Relaxed crystal structures

Na5OsO6 (C2/m), relaxed in r2SCAN:
{"group": "C2/m", "cell": {"a": 5.635, "b": 9.684, "c": 5.545, "beta": 110.52}, "sites": [["Na", "2a", 0, 0, 0], ["Na", "4g", 0, 0.3235, 0], ["Na", "4h", 0, 0.1677, 0.5], ["Os", "2d", 0, 0.5, 0.5], ["O", "4i", 0.2996, 0, 0.7033], ["O", "8j", 0.2115, 0.3596, 0.717]]}

MgOs2O6 (P42/mnm), relaxed in r2SCAN:
{"group": "P4_2/mnm", "cell": {"a": 4.61, "c": 9.15}, "sites": [["Mg", "2a", 0, 0, 0], ["Os", "4e", 0, 0, 0.3294], ["O", "4f", 0.3181, 0.3181, 0], ["O", "8j", 0.2985, 0.2985, 0.3249]]}

Sr3Os2Tc2O12 (Pm), relaxed in r2SCAN:
{"group": "Pm", "cell": {"a": 5.525, "b": 7.803, "c": 5.526, "beta": 89.38}, "sites": [["Sr", "1a", 0.015, 0, 0.997], ["Sr", "1a", 0.5126, 0, 0.4959], ["Sr", "1b", 0.5066, 0.5, 0.493], ["Os", "2c", 0.0103, 0.256, 0.4954], ["Tc", "2c", 0.5103, 0.2561, 0.9956], ["O", "1a", 0.4844, 0, 0.0226], ["O", "1a", 0.0377, 0, 0.4628], ["O", "1b", 0.9821, 0.5, 0.5283], ["O", "1b", 0.5363, 0.5, 0.9674], ["O", "2c", 0.2769, 0.2429, 0.7238], ["O", "2c", 0.2498, 0.2733, 0.2404], ["O", "2c", 0.7433, 0.2462, 0.2681], ["O", "2c", 0.7709, 0.2165, 0.7509]]}

LiOsO3 (Pnma), relaxed in r2SCAN:
{"group": "Pnma", "cell": {"a": 5.234, "b": 7.348, "c": 5.064}, "sites": [["Li", "4c", 0.0309, 0.25, 0.4946], ["Os", "4a", 0, 0, 0], ["O", "4c", 0.4638, 0.25, 0.6266], ["O", "8d", 0.1869, 0.5625, 0.6814]]}

LaOsO4 (C2/c), relaxed in r2SCAN:
{"group": "C2/c", "cell": {"a": 11.805, "b": 4.884, "c": 5.562, "beta": 106.3}, "sites": [["Os", "4c", 0.25, 0.25, 0], ["La", "4e", 0, 0.2255, 0.25], ["O", "8f", 0.1872, 0.0414, 0.6823], ["O", "8f", 0.0948, 0.3893, 0.9514]]}

OsSbO4 (C2/c), relaxed in r2SCAN:
{"group": "C2/c", "cell": {"a": 11.942, "b": 4.833, "c": 5.35, "beta": 104.09}, "sites": [["Os", "4c", 0.25, 0.25, 0], ["Sb", "4e", 0, 0.2875, 0.25], ["O", "8f", 0.1985, 0.0472, 0.6852], ["O", "8f", 0.0941, 0.4114, 0.9679]]}

BiOsO4 (C2/c), relaxed in HSE06:
{"group": "C2/c", "cell": {"a": 11.921, "b": 4.818, "c": 5.488, "beta": 103.3}, "sites": [["Os", "4c", 0.25, 0.25, 0], ["Bi", "4e", 0, 0.2638, 0.25], ["O", "8f", 0.194, 0.0188, 0.7069], ["O", "8f", 0.0969, 0.4075, 0.9591]]}
